Relaxed point defects in ThBa2S4 (I-42d)

Each is one defect in a periodic cell, named by the atoms that it adds and removes. Nearby atoms may have rearranged, and its site needn't be the most stable one. Unless it was free, the lattice is the bulk crystal's, which may come from another functional.

One S vacancy (Ba16S31Th8, charge +2), relaxed in r2SCAN:
55
Lattice="-8.9379 -8.9379 0 8.9379 -8.9379 0 0 -8.9379 9.3759" pbc="T T T"
Th -8.689 -8.974 0.164
S -6.016 -9.55 0.339
S 2.889 -9.475 0.282
S -2.748 -8.338 0.36
Ba 5.528 -11.083 1.075
Ba -3.436 -11.222 1.234
Ba -5.449 -6.65 1.202
Ba 3.443 -6.648 1.228
S -2.727 -14.14 1.99
S -6.202 -12.755 1.984
S 2.762 -12.763 2.035
S -2.778 -4.992 2.036
Th 0.015 -4.448 2.148
Th 0.005 -13.37 2.455
S -0.615 -19.499 2.631
S 0.623 -16.18 2.699
S 0.599 -7.214 2.664
S -0.627 -10.641 2.794
Ba -2.256 -7.915 3.436
Ba 2.224 -18.883 3.533
Ba 2.236 -9.908 3.536
Ba -2.215 -16.866 3.635
S 5.087 -10.65 4.303
S -5.073 -16.154 4.385
S 3.829 -16.191 4.376
S -3.867 -10.547 4.436
Th 4.457 -13.389 4.702
Th -4.488 -13.384 4.865
S 1.674 -12.761 5.044
S -1.683 -13.927 5.055
S -7.202 -12.755 5.089
S 7.14 -14.185 5.17
Ba -1.043 -20.184 5.836
Ba 1.019 -6.646 5.827
Ba 0.96 -15.597 5.876
Ba -1.087 -11.072 6.012
S 1.538 -18.495 6.73
S -1.73 -17.291 6.71
S 1.557 -9.478 6.788
Th 4.203 -17.923 6.908
Th -4.485 -17.876 7.076
S -3.952 -11.789 7.342
S -3.851 -20.62 7.367
S 3.854 -15.166 7.41
S -5.083 -15.12 7.39
Ba -2.246 -14.422 8.217
Ba 2.28 -12.441 8.16
Ba -2.242 -23.303 8.26
Ba 2.182 -21.393 8.284
S 6.672 -17.578 8.265
S 0.607 -24.126 9.009
S 0.608 -15.099 9.047
S -0.623 -20.61 9.094
S -0.531 -11.796 9.1
Th -0.003 -17.868 9.366

One S vacancy (Ba16S31Th8, charge +1, atomic moments summing to 0.4 μB), loosely relaxed in r2SCAN:
55
Lattice="-8.9379 -8.9379 0 8.9379 -8.9379 0 0 -8.9379 9.3759" pbc="T T T"
Th -8.742 -8.977 0.19
S 2.874 -9.478 0.29
S -6.024 -9.552 0.354
S -2.754 -8.341 0.363
Ba 5.555 -11.033 1.06
Ba -3.44 -11.223 1.223
Ba -5.46 -6.653 1.203
Ba 3.45 -6.658 1.217
S -2.722 -14.132 1.98
S -6.206 -12.77 1.981
S 2.763 -12.761 2.035
S -2.793 -4.984 2.027
Th 0.007 -4.451 2.184
Th 0.007 -13.372 2.466
S -0.6 -19.542 2.674
S 0.619 -16.166 2.723
S 0.597 -7.224 2.673
S -0.63 -10.645 2.787
Ba 2.228 -18.899 3.539
Ba 2.229 -9.915 3.537
Ba -2.264 -7.928 3.474
Ba -2.221 -16.867 3.613
S 3.827 -16.169 4.347
S 5.085 -10.648 4.303
S -5.08 -16.163 4.384
S -3.89 -10.612 4.385
Th 4.451 -13.389 4.673
Th -4.486 -13.385 4.845
S 1.675 -12.759 5.045
S 7.157 -14.151 5.144
S -1.673 -13.911 5.059
S -7.209 -12.772 5.092
Ba -1.037 -20.169 5.848
Ba 1.007 -6.661 5.843
Ba 0.978 -15.598 5.876
Ba -1.122 -10.999 6.029
S 1.552 -18.492 6.719
S -1.724 -17.283 6.71
S 1.584 -9.481 6.78
Th 4.281 -17.919 6.875
Th -4.481 -17.879 7.095
S -3.945 -11.806 7.333
S -3.858 -20.623 7.37
S -5.087 -15.132 7.4
S 3.857 -15.142 7.399
Ba -2.238 -23.314 8.245
Ba -2.245 -14.419 8.222
Ba 2.262 -12.435 8.163
Ba 2.193 -21.382 8.285
S 6.684 -17.571 8.287
S 0.607 -24.103 9.028
S 0.607 -15.117 9.042
S -0.623 -20.615 9.08
S -0.54 -11.805 9.113
Th -0.001 -17.878 9.351

One Ba vacancy (Ba15S32Th8, charge -2), loosely relaxed in r2SCAN:
55
Lattice="-8.9379 -8.9379 0 8.9379 -8.9379 0 0 -8.9379 9.3759" pbc="T T T"
Th 0.103 -17.79 0.167
S 2.765 -9.561 0.386
S -2.701 -8.35 0.42
S 6.263 -8.304 0.363
S -6.084 -9.39 0.503
Ba 5.533 -11.14 1.049
Ba 3.464 -6.705 1.184
Ba -3.407 -11.21 1.282
S 2.851 -12.949 1.839
S -2.704 -5.06 1.914
S -2.673 -14.046 1.974
S -6.175 -12.782 1.958
Th 0.102 -13.487 2.174
Th 0.022 -4.456 2.344
S -0.566 -19.555 2.689
S 0.538 -16.205 2.704
S -0.531 -10.688 2.689
S 0.575 -7.244 2.686
Ba 2.264 -18.82 3.533
Ba -2.302 -7.946 3.459
Ba -2.3 -16.902 3.598
Ba 2.287 -9.951 3.583
Th 4.421 -13.531 4.113
S 5.111 -10.877 4.148
S -5.139 -16.106 4.229
S -3.862 -10.671 4.355
S 3.834 -16.26 4.474
Th -4.497 -13.451 4.76
S 7.18 -14 4.941
S 1.745 -12.861 4.922
S -7.296 -12.798 5.006
S -1.776 -14.022 5.12
Ba 0.946 -6.713 5.836
Ba -1.094 -20.108 5.857
Ba 0.954 -15.631 5.875
Ba -0.975 -11.17 5.86
S -1.786 -8.318 6.581
S 1.64 -18.481 6.724
S -1.754 -17.275 6.767
S 1.736 -9.477 6.809
Th 4.442 -17.819 6.961
S -5.098 -15.014 7.255
S -3.858 -11.672 7.349
S -3.833 -20.406 7.549
S 3.796 -15.184 7.516
Th -4.517 -17.747 7.598
Ba 6.635 -14.38 8.115
Ba 2.288 -12.393 8.139
Ba 2.262 -21.394 8.191
Ba -2.292 -14.394 8.25
S 0.527 -24.01 9.01
S -0.576 -20.66 9.021
S 0.576 -15.097 9.033
S -0.534 -11.659 9.033
Th 0.025 -17.89 9.355

One Th vacancy (Ba16S32Th7, charge -4), loosely relaxed in r2SCAN:
55
Lattice="-8.9379 -8.9379 0 8.9379 -8.9379 0 0 -8.9379 9.3759" pbc="T T T"
S -5.826 -9.571 0.142
S 5.82 -8.298 0.146
S 2.688 -9.558 0.34
S -2.686 -8.311 0.341
Ba -3.405 -11.193 1.137
Ba 5.597 -11.137 1.126
Ba -5.595 -6.737 1.131
Ba 3.405 -6.672 1.143
S -2.734 -14.02 1.995
S -6.203 -12.783 1.993
S 2.873 -12.761 2.033
S -2.872 -5.116 2.039
Th 0.081 -13.412 2.293
Th -0.075 -4.462 2.292
S 0.598 -7.224 2.747
S -0.594 -10.654 2.758
S -0.658 -19.745 2.913
S 0.657 -16.005 2.909
Ba 2.184 -18.85 3.338
Ba -2.187 -16.895 3.337
Ba 2.288 -9.928 3.452
Ba -2.284 -7.948 3.454
S 3.832 -16.168 4.327
S -5.028 -16.13 4.258
S -3.921 -10.687 4.253
S 5.105 -10.642 4.33
Th -4.473 -13.406 4.688
Th 4.465 -13.403 4.688
S 7.229 -14.042 5.035
S 1.703 -12.767 5.038
S -1.751 -13.951 5.108
S -7.196 -12.854 5.106
Ba -0.991 -20.164 5.913
Ba 0.986 -15.584 5.902
Ba -0.976 -11.12 6.028
Ba 0.972 -6.748 6.032
S 1.871 -9.589 6.452
S -1.871 -8.28 6.45
S 1.707 -18.462 6.622
S -1.711 -17.282 6.613
Th -4.471 -17.954 7.069
Th 4.475 -17.798 7.064
S -3.813 -20.751 7.331
S 3.819 -15.004 7.328
S -5.092 -15.145 7.374
S -3.846 -11.672 7.365
Ba -2.201 -23.472 8.237
Ba 2.263 -21.277 8.222
Ba -2.262 -14.471 8.224
Ba 2.2 -12.271 8.235
S -0.625 -20.565 9.032
S 0.626 -15.186 9.019
S 0.637 -23.7 9.215
S -0.644 -12.051 9.219
Th 0 -17.873 9.374

One Th vacancy (Ba16S32Th7, charge -3, atomic moments summing to 0.6 μB), loosely relaxed in r2SCAN:
55
Lattice="-8.9379 -8.9379 0 8.9379 -8.9379 0 0 -8.9379 9.3759" pbc="T T T"
S -5.82 -9.572 0.147
S 5.818 -8.302 0.143
S 2.681 -9.56 0.332
S -2.674 -8.323 0.327
Ba -3.398 -11.202 1.143
Ba 5.566 -11.14 1.138
Ba -5.545 -6.731 1.138
Ba 3.399 -6.672 1.137
S -2.738 -14.023 2.004
S -6.198 -12.786 2.001
S 2.858 -12.762 2.035
S -2.86 -5.11 2.039
Th 0.047 -13.331 2.37
Th -0.05 -4.515 2.36
S -0.605 -10.607 2.748
S 0.602 -7.253 2.731
S 0.673 -15.987 2.823
S -0.671 -19.75 2.855
Ba -2.196 -16.902 3.324
Ba -6.746 -9.909 3.319
Ba 2.289 -9.925 3.454
Ba -2.289 -7.94 3.451
S 3.825 -16.167 4.323
S -5.032 -16.121 4.258
S -3.916 -10.68 4.263
S 5.103 -10.647 4.331
Th -4.472 -13.401 4.671
Th 4.468 -13.405 4.676
S 7.24 -14.03 5.029
S 1.693 -12.783 5.03
S -1.727 -13.958 5.094
S -7.216 -12.854 5.097
Ba -0.997 -20.149 5.899
Ba 0.986 -15.61 5.886
Ba -0.96 -11.102 6.023
Ba 0.961 -6.773 6.014
S 1.89 -9.602 6.46
S -1.89 -8.268 6.451
S 1.688 -18.482 6.629
S -1.695 -17.271 6.617
Th -4.459 -17.938 7.075
Th 4.457 -17.807 7.062
S -3.812 -20.737 7.334
S 3.811 -15.01 7.321
S -5.115 -15.133 7.378
S -3.821 -11.682 7.369
Ba -2.234 -23.469 8.23
Ba 2.295 -21.28 8.219
Ba -2.285 -14.47 8.219
Ba 2.221 -12.279 8.231
S -0.581 -20.616 9.042
S 0.591 -15.154 9.014
S 0.588 -23.684 9.312
Th 0.008 -17.873 9.338
S -0.602 -12.072 9.296

One interstitial S atom (Ba16S33Th8, charge -2), loosely relaxed in r2SCAN:
57
Lattice="-8.9379 -8.9379 0 8.9379 -8.9379 0 0 -8.9379 9.3759" pbc="T T T"
Th 0.055 -9.018 0.046
S -6.082 -9.571 0.161
S -2.739 -8.422 0.333
S 2.766 -9.59 0.399
Ba -3.465 -11.216 1.24
Ba -5.523 -6.773 1.232
Ba 3.555 -6.748 1.155
Ba 5.796 -11.083 1.327
S -0.45 -18.109 1.812
S -6.177 -12.867 1.998
S -2.798 -5.191 1.961
Th 0.033 -4.737 1.986
S -2.705 -14.022 2.067
S 2.904 -12.804 2.092
Th 0.086 -13.311 2.476
S 0.634 -7.388 2.632
S -0.58 -10.576 2.766
S 0.789 -15.722 3.048
S 8.316 -11.596 3.246
Ba 2.016 -18.978 3.41
Ba 2.358 -9.964 3.487
Ba -2.277 -7.957 3.46
Ba -2.173 -16.728 3.652
S -5.078 -16.118 4.291
S -3.939 -10.637 4.321
S 3.866 -16.248 4.395
S 5.138 -10.627 4.482
Th 4.487 -13.469 4.748
Th -4.458 -13.382 4.804
S -1.703 -14.01 5.149
S 1.718 -12.749 5.095
S 7.058 -14.178 5.239
S -7.011 -12.768 5.326
Ba 1.041 -6.648 5.742
Ba -0.992 -11.219 5.817
Ba 1.063 -15.635 5.97
Ba -0.979 -20.287 6.1
S 1.781 -9.557 6.505
S -1.666 -8.362 6.466
S -1.645 -17.344 6.72
S 1.695 -18.513 6.754
Th 4.476 -17.903 6.966
Th -4.421 -17.948 7.117
S 3.876 -15.061 7.347
S -5.036 -15.199 7.405
S -3.787 -11.716 7.399
S -3.805 -20.688 7.494
Ba -2.253 -14.484 8.208
Ba 2.291 -12.431 8.191
Ba -2.212 -23.4 8.309
Ba 2.371 -21.379 8.363
Th 0.01 -8.956 8.778
S 0.674 -24.129 8.961
S 0.648 -15.212 8.989
S -0.556 -11.852 9.015
S -0.516 -20.724 9.185
S 5.946 -17.305 9.318

One interstitial S atom (Ba16S33Th8, charge -1, atomic moments summing to 0.6 μB), loosely relaxed in r2SCAN:
57
Lattice="-8.9379 -8.9379 0 8.9379 -8.9379 0 0 -8.9379 9.3759" pbc="T T T"
S 6.03 -8.358 0.032
Th 0.057 -9.014 0.058
S -6.099 -9.559 0.188
S -2.734 -8.414 0.324
S 2.792 -9.582 0.392
Ba -3.472 -11.213 1.223
Ba -5.501 -6.768 1.234
Ba 3.563 -6.736 1.158
Ba 5.665 -11.134 1.272
S -2.775 -5.196 1.945
S -0.402 -18.367 1.985
S -2.708 -14.018 2.035
S -6.195 -12.864 2.013
Th 0.031 -4.761 2.011
S 2.893 -12.811 2.085
Th 0.07 -13.326 2.464
S 0.637 -7.396 2.631
S -0.58 -10.586 2.748
S 0.763 -15.781 2.994
S 8.264 -11.456 3.137
Ba 2.126 -18.976 3.503
Ba 2.342 -9.967 3.507
Ba -2.269 -7.965 3.479
Ba -2.204 -16.722 3.598
S -5.088 -16.129 4.304
S -3.893 -10.65 4.34
S 3.875 -16.237 4.404
S 5.135 -10.635 4.453
Th 4.492 -13.451 4.739
Th -4.469 -13.395 4.798
S 7.145 -14.117 5.141
S -1.708 -14.007 5.116
S 1.722 -12.768 5.088
S -7.058 -12.766 5.28
Ba -0.991 -11.217 5.818
Ba 1.039 -6.66 5.757
Ba 1.05 -15.638 5.954
Ba -0.978 -20.236 6.081
S -1.652 -8.353 6.515
S 1.739 -9.559 6.554
S -1.669 -17.32 6.693
S 1.713 -18.502 6.761
Th 4.496 -17.882 7.011
Th -4.429 -17.941 7.109
S -5.046 -15.189 7.4
S 3.885 -15.066 7.357
S -3.796 -11.705 7.406
S -3.807 -20.685 7.464
Ba -2.25 -14.474 8.188
Ba 2.291 -12.426 8.197
Ba -2.2 -23.382 8.264
Ba 2.348 -21.385 8.337
Th 0.019 -8.964 8.843
S 0.661 -24.146 8.987
S 0.64 -15.183 9.006
S -0.564 -11.822 9.038
S -0.525 -20.714 9.163

One interstitial Ba atom (Ba17S32Th8, charge +2), loosely relaxed in r2SCAN:
57
Lattice="-8.9379 -8.9379 0 8.9379 -8.9379 0 0 -8.9379 9.3759" pbc="T T T"
S -6.076 -9.471 0.142
S 6.14 -8.389 0.158
S 2.478 -9.562 0.339
S -2.683 -8.324 0.348
S 0.489 -5.891 0.264
Th -0.179 -9.14 0.976
Ba -5.418 -6.639 1.02
Ba -3.558 -11.195 1.074
Ba 5.489 -11.165 1.072
Ba 3.478 -6.767 1.245
S -2.781 -14.051 1.818
Th -0.109 -13.443 1.816
S 2.658 -12.818 1.98
S -2.764 -4.999 2.023
S -6.061 -12.851 2.071
S 0.55 -16.269 2.206
Th 0.016 -4.431 2.583
S -0.594 -19.616 2.718
S -0.683 -10.854 2.886
S 0.64 -7.392 2.961
Ba -6.608 -9.965 3.179
Ba -2.244 -16.895 3.331
Ba 2.291 -10.036 3.623
Ba -2.29 -7.853 3.582
S 3.895 -16.045 4.143
S 5.154 -10.594 4.239
S -5.033 -16.206 4.343
S -3.776 -10.616 4.285
Th 4.569 -13.293 4.52
Th -4.448 -13.407 4.68
Ba 1.073 -15.437 4.922
S -1.699 -14.027 4.894
S 7.284 -13.975 5.033
S -7.236 -12.834 4.977
S 1.96 -12.705 5.233
Ba -0.951 -20.049 5.87
Ba -0.91 -11.291 5.889
Ba 1.072 -6.685 5.881
S 2.148 -18.771 6.135
S -1.768 -17.167 6.427
S -1.575 -8.35 6.569
S 1.708 -9.536 6.651
Th 4.663 -18.014 6.773
Th -4.454 -17.857 6.875
S -3.832 -20.652 7.274
S -5.009 -15.07 7.31
S -3.81 -11.778 7.315
S 3.645 -15.392 7.38
Ba 0.992 -16.795 7.7
Ba 6.522 -14.47 8.039
Ba 2.253 -21.296 8.095
Ba -2.167 -14.386 8.185
Ba 2.279 -12.433 8.292
S 0.51 -23.866 8.818
S -0.595 -11.584 8.967
S -0.62 -20.549 9.065
Th 0.009 -8.91 9.131

One interstitial Ba atom (Ba17S32Th8, charge +1, atomic moments summing to 0.6 μB), loosely relaxed in r2SCAN:
57
Lattice="-8.9379 -8.9379 0 8.9379 -8.9379 0 0 -8.9379 9.3759" pbc="T T T"
S -6.093 -9.487 0.156
S 6.155 -8.39 0.168
S 0.498 -5.888 0.22
S 2.514 -9.551 0.325
S -2.751 -8.32 0.342
Th -0.192 -9.111 0.907
Ba -5.429 -6.653 1.032
Ba -3.559 -11.189 1.096
Ba 5.487 -11.165 1.077
Ba 3.476 -6.772 1.222
S -2.798 -14.058 1.834
Th -0.107 -13.46 1.822
S 2.669 -12.839 2.014
S -2.768 -5.003 2.027
S -6.066 -12.851 2.079
S 0.535 -16.309 2.199
Th 0.02 -4.451 2.565
S -0.602 -19.642 2.731
S -0.65 -10.874 2.863
S 0.642 -7.362 2.941
Ba -6.622 -9.96 3.199
Ba -2.248 -16.906 3.343
Ba 2.289 -10.017 3.581
Ba -2.28 -7.872 3.557
S 3.895 -16.064 4.166
S 5.148 -10.6 4.248
S -5.037 -16.207 4.341
S -3.778 -10.619 4.288
Th 4.582 -13.304 4.569
Th -4.468 -13.405 4.677
Ba 1.074 -15.276 4.867
S -1.736 -14.023 4.925
S 7.295 -13.982 5.034
S -7.248 -12.849 4.98
S 2.027 -12.611 5.284
Ba -0.943 -20.051 5.882
Ba -0.913 -11.277 5.87
Ba 1.068 -6.692 5.869
S 2.173 -18.837 6.156
S -1.807 -17.178 6.419
S -1.58 -8.35 6.565
S 1.705 -9.525 6.65
Th 4.653 -17.998 6.812
Th -4.461 -17.864 6.892
S -3.823 -20.655 7.293
S -5.017 -15.073 7.314
S -3.801 -11.778 7.326
S 3.698 -15.356 7.39
Ba 0.979 -16.775 7.583
Ba 6.549 -14.461 8.045
Ba 2.262 -21.295 8.123
Ba -2.175 -14.395 8.189
Ba 2.283 -12.431 8.319
S 0.535 -23.893 8.813
S -0.598 -11.587 8.953
S -0.641 -20.596 9.053
Th 0.012 -8.916 9.126

One interstitial Th atom (Ba16S32Th9, charge +4), loosely relaxed in r2SCAN:
57
Lattice="-8.9379 -8.9379 0 8.9379 -8.9379 0 0 -8.9379 9.3759" pbc="T T T"
Th -0.007 -8.961 0.172
Ba 5.45 -10.998 0.343
S 2.682 -9.651 0.375
S -6.138 -9.466 0.353
S -2.786 -8.298 0.352
S 6.394 -8.258 0.531
Ba -3.416 -11.129 1.182
Ba 3.599 -6.885 1.206
Ba -5.428 -6.612 1.23
S -2.276 -5.25 1.549
S -5.95 -12.836 1.908
S -2.77 -14.006 2.011
Th 0.41 -4.7 2.148
Th -0.131 -13.438 2.362
S 3.421 -12.687 2.365
S 0.623 -16.144 2.688
S -0.552 -10.606 2.685
S 0.671 -7.34 2.731
S 8.201 -10.931 2.776
Th 5.982 -12.297 3.199
Ba 2.128 -18.893 3.389
Ba -2.23 -7.888 3.466
Ba -2.192 -16.898 3.618
Ba 2.304 -9.951 3.585
S -3.921 -10.488 4.187
S -5.044 -16.116 4.365
S 3.812 -16.145 4.393
Th -4.462 -13.394 4.528
S 5.031 -10.486 4.846
S -1.66 -13.954 4.889
S -7.268 -12.862 4.875
S 6.883 -13.978 5.078
S 1.528 -12.827 5.061
Th 4.047 -13.582 5.483
Ba -1.016 -11.078 5.776
Ba 0.861 -15.743 5.879
Ba 1.04 -6.687 5.854
Ba -0.929 -20.147 6.13
S 1.749 -18.558 6.576
Th 4.4 -17.884 6.564
S 1.71 -9.487 6.719
S -1.753 -8.255 6.68
S -1.665 -17.324 6.781
S -3.93 -11.773 6.981
Th -4.48 -17.807 7.268
S 3.751 -15.255 7.539
S -5.065 -15.098 7.453
S -3.912 -20.746 7.568
Ba -2.131 -14.42 7.938
Ba 2.242 -21.365 8.125
Ba -2.241 -23.384 8.318
Ba 2.149 -12.301 8.309
S -0.608 -11.498 8.904
S 0.66 -23.911 9.067
S -0.566 -20.685 9.144
S 0.694 -15.102 9.077
Th -8.856 -17.727 9.172

One interstitial Th atom (Ba16S32Th9, charge +3, atomic moments summing to 0.7 μB), loosely relaxed in r2SCAN:
57
Lattice="-8.9379 -8.9379 0 8.9379 -8.9379 0 0 -8.9379 9.3759" pbc="T T T"
Th -0.002 -8.956 0.174
Ba 5.489 -10.913 0.341
S -6.133 -9.486 0.348
S -2.779 -8.326 0.348
S 2.698 -9.602 0.366
S 6.45 -8.202 0.56
Ba -3.408 -11.143 1.196
Ba 3.604 -6.847 1.209
Ba -5.418 -6.636 1.23
S -2.291 -5.319 1.534
S -5.98 -12.827 1.914
S -2.744 -13.995 2.016
S 3.238 -12.686 2.204
Th 0.36 -4.671 2.185
Th -0.078 -13.423 2.382
S 0.632 -16.14 2.7
S -0.562 -10.59 2.696
S 0.668 -7.329 2.735
S 8.174 -10.974 2.851
Th 5.845 -12.363 3.14
Ba 2.112 -18.903 3.387
Ba -2.232 -7.881 3.483
Ba -2.186 -16.913 3.63
Ba 2.292 -9.943 3.578
S -3.925 -10.491 4.182
S -5.045 -16.106 4.349
S 3.804 -16.148 4.386
Th -4.456 -13.39 4.531
S 5 -10.489 4.829
S -1.666 -13.97 4.9
S -7.242 -12.856 4.9
S 6.951 -13.973 5.052
S 1.475 -12.814 5.064
Th 4.054 -13.542 5.482
Ba -1.019 -11.092 5.787
Ba 0.884 -15.728 5.894
Ba 1.043 -6.674 5.852
Ba -0.937 -20.17 6.1
Th 4.379 -17.875 6.538
S 1.741 -18.564 6.575
S 1.712 -9.483 6.716
S -1.759 -8.28 6.697
S -1.651 -17.329 6.778
S -3.92 -11.781 6.988
Th -4.463 -17.823 7.262
S -5.06 -15.117 7.454
S -3.893 -20.716 7.597
S 3.8 -15.295 7.556
Ba -2.139 -14.421 7.94
Ba 2.274 -21.36 8.18
Ba -2.218 -23.37 8.293
Ba 2.156 -12.34 8.289
S -0.587 -11.503 8.936
S 0.682 -23.919 9.055
S -0.54 -20.676 9.15
S 0.684 -15.101 9.085
Th -8.835 -17.723 9.153

S in place of one Ba atom (Ba15S33Th8, charge +2), loosely relaxed in r2SCAN:
56
Lattice="-8.9379 -8.9379 0 8.9379 -8.9379 0 0 -8.9379 9.3759" pbc="T T T"
Th -0.047 -17.746 0.107
S -2.569 -8.443 0.171
S 6.08 -8.29 0.332
S 2.843 -9.542 0.351
S -5.952 -8.876 0.625
Ba 3.392 -6.606 1.062
Ba 5.502 -11.169 1.195
Ba -3.396 -11.128 1.27
S -5.233 -7.15 1.577
S -6.176 -12.647 1.92
S 2.824 -12.793 1.99
S -2.697 -5.027 1.985
S -2.882 -14.013 2.057
Th 0.049 -13.429 2.264
Th 0.007 -4.398 2.431
S 0.371 -16.219 2.617
S 0.726 -7.148 2.75
S -0.683 -19.553 2.771
S -0.637 -10.735 2.783
Ba -2.276 -7.889 3.34
Ba 2.135 -18.854 3.545
Ba -2.364 -16.858 3.535
Ba 2.144 -9.948 3.548
S 3.623 -16.067 3.685
Th 4.412 -13.385 4.366
S 4.988 -10.599 4.446
S -3.916 -10.457 4.443
Th -4.398 -13.144 4.596
S -5.09 -16.135 4.993
S 7.158 -14.032 4.991
S -7.239 -12.85 4.99
S 1.684 -12.809 4.977
S -1.791 -13.997 5.067
Ba 0.938 -15.669 5.703
Ba -1.009 -20.201 5.873
Ba -0.945 -11.195 5.929
Ba 0.827 -6.746 5.901
S -1.638 -17.321 6.596
S 1.726 -18.517 6.707
S -1.727 -8.383 6.719
S 3.916 -15.289 6.804
S -5.022 -15.129 6.792
S 1.791 -9.52 7.097
Th -4.298 -18.029 7.243
Th 4.518 -18.03 7.238
S -3.852 -11.847 7.378
S -3.864 -20.644 7.585
Ba 2.203 -12.535 8.093
Ba 6.599 -14.417 8.157
Ba 2.253 -21.498 8.258
Ba -2.22 -14.46 8.282
S 0.675 -15.192 8.878
S 0.515 -24.016 9.011
S -0.565 -20.694 9.061
Th 0.101 -17.933 9.103
S -0.535 -11.668 9.125

S in place of one Ba atom (Ba15S33Th8, charge +4), loosely relaxed in r2SCAN:
56
Lattice="-8.9379 -8.9379 0 8.9379 -8.9379 0 0 -8.9379 9.3759" pbc="T T T"
Th 0.187 -9.01 0.013
S -3.102 -8.199 0.045
Th -0.128 -17.746 0.103
S -6.046 -9.052 0.053
S 2.844 -9.557 0.374
S 6.061 -8.26 0.37
Ba -3.431 -11.117 1.149
Ba 5.506 -11.172 1.163
Ba 3.408 -6.632 1.194
S -4.76 -8.035 1.415
S -6.146 -12.642 1.918
S -2.827 -13.975 2.039
S 2.876 -12.868 1.968
S -2.712 -5.071 2.01
Th 0.115 -13.438 2.245
Th 0.01 -4.368 2.428
S -0.635 -10.592 2.624
S -0.629 -19.491 2.732
S 0.577 -16.191 2.661
S 0.664 -7.207 2.719
Ba 2.224 -18.76 3.499
Ba 2.143 -9.958 3.542
Ba -2.238 -7.865 3.523
Ba -2.247 -16.801 3.56
S 5.048 -10.509 4.35
Th 4.465 -13.262 4.354
S -3.861 -10.475 4.421
Th -4.403 -13.136 4.527
S -5.115 -16.102 4.815
S -7.234 -12.81 4.949
S 1.686 -12.835 4.939
S 3.884 -16.108 4.962
S 7.176 -13.962 5.003
S -1.779 -14.006 5.057
Ba -0.954 -20.122 5.891
Ba 0.825 -15.648 5.852
Ba -0.96 -11.182 5.864
Ba 0.82 -6.697 5.892
S -5.034 -15.172 6.659
S -1.758 -8.36 6.74
S 1.712 -18.49 6.751
S 3.85 -15.196 6.821
S 1.684 -9.56 6.916
Th -4.458 -18.093 6.974
S -1.697 -17.346 7.024
Th 4.505 -18.106 7.149
S -3.926 -20.728 7.378
S -3.887 -11.847 7.35
Ba 2.125 -12.465 8.134
Ba -2.302 -23.327 8.18
Ba 2.226 -21.507 8.23
Ba -2.265 -14.373 8.254
S 0.509 -24.01 9.034
S -0.583 -20.643 9.035
S 0.643 -15.155 9.001
S -0.61 -11.626 9.086

S in place of one Ba atom (Ba15S33Th8, charge -2), loosely relaxed in r2SCAN:
56
Lattice="-8.9379 -8.9379 0 8.9379 -8.9379 0 0 -8.9379 9.3759" pbc="T T T"
Th 0.047 -8.941 0.019
Th 0.156 -17.71 0.188
S 6.287 -8.288 0.34
S -6.082 -7.81 0.28
S 2.796 -9.546 0.417
S -2.688 -8.382 0.405
S -6.071 -9.842 0.69
Ba 5.556 -11.119 1.065
Ba 3.465 -6.688 1.217
Ba -3.323 -11.244 1.293
S 2.849 -12.942 1.827
S -6.185 -12.736 1.909
S -2.708 -5.059 1.904
S -2.692 -14.067 2.013
Th 0.098 -13.479 2.19
Th 0.018 -4.429 2.319
S -0.572 -19.544 2.717
S 0.523 -16.202 2.722
S -0.513 -10.675 2.711
S 0.58 -7.23 2.696
Ba -2.307 -7.945 3.454
Ba -2.308 -16.913 3.589
Ba 2.295 -9.949 3.601
Ba 2.228 -18.847 3.688
Th 4.417 -13.53 4.087
S 5.105 -10.875 4.169
S -5.136 -16.138 4.257
S -3.854 -10.677 4.353
S 3.834 -16.259 4.497
Th -4.465 -13.45 4.754
S 7.17 -13.996 4.936
S 1.735 -12.869 4.896
S -7.283 -12.798 4.997
S -1.743 -14.001 5.115
Ba 0.952 -6.695 5.849
Ba -1.105 -20.112 5.877
Ba 0.947 -15.63 5.885
Ba -0.979 -11.145 5.889
S -1.771 -8.28 6.575
S -1.764 -17.255 6.733
S 1.632 -18.464 6.787
S 1.74 -9.503 6.847
Th 4.474 -17.807 7.007
S -5.068 -14.918 7.185
S -3.836 -11.644 7.371
Th -4.498 -17.713 7.541
S 3.76 -15.207 7.546
S -3.835 -20.407 7.563
Ba 6.568 -14.326 8.099
Ba 2.272 -12.441 8.069
Ba 2.265 -21.363 8.193
Ba -2.283 -14.381 8.249
S 0.393 -23.871 9.017
S -0.573 -20.618 9.034
S 0.573 -15.092 9.045
S -0.512 -11.652 9.065

S in place of one Ba atom (Ba15S33Th8, charge -4), loosely relaxed in r2SCAN:
56
Lattice="-8.9379 -8.9379 0 8.9379 -8.9379 0 0 -8.9379 9.3759" pbc="T T T"
Th 0.045 -17.809 0.047
S -6.182 -9.543 0.342
S 2.806 -9.514 0.397
S -2.647 -8.406 0.352
S 6.199 -8.259 0.407
Ba 5.571 -11.129 1.036
Ba -3.397 -11.244 1.174
Ba 3.414 -6.698 1.333
S 2.713 -12.654 1.713
S -2.47 -4.902 1.801
S -6.148 -12.749 1.927
S -2.691 -14.057 1.979
S 3.918 -15.799 2.114
Th 0.108 -13.48 2.153
Th 0.095 -4.444 2.407
S -0.46 -19.502 2.628
S -0.525 -10.663 2.603
S 0.443 -16.172 2.706
S 0.551 -7.289 2.714
Ba 2.42 -18.556 3.426
Ba -2.412 -7.966 3.448
Ba -2.321 -16.944 3.588
Ba 2.314 -9.999 3.574
Th 4.304 -13.824 3.744
S 5.104 -11.008 4.035
S -3.802 -10.804 4.175
S -5.114 -16.161 4.321
Th -4.483 -13.422 4.703
S 1.684 -12.945 4.799
S 7.191 -14.059 4.887
S -7.295 -12.779 4.965
S 3.92 -16.418 5.098
S -1.792 -14.041 5.125
Ba -1.147 -20.118 5.763
Ba -1.024 -11.16 5.765
Ba 0.918 -6.71 5.81
Ba 0.949 -15.647 5.935
S -1.781 -17.273 6.699
S 1.726 -9.488 6.68
S -1.739 -8.36 6.725
S 1.578 -18.494 6.805
Th 4.408 -17.75 7.338
S -5.131 -14.985 7.254
S -3.897 -11.647 7.3
S -3.859 -20.35 7.474
Th -4.548 -17.715 7.549
S 3.747 -15.071 7.815
Ba 2.221 -21.389 8.107
Ba 6.614 -14.344 8.054
Ba 2.263 -12.376 8.082
Ba -2.32 -14.402 8.223
S -0.564 -11.592 8.886
S 0.502 -24.009 8.979
S -0.615 -20.679 8.951
S 0.534 -15.095 9.062
Th 0.026 -17.913 9.337
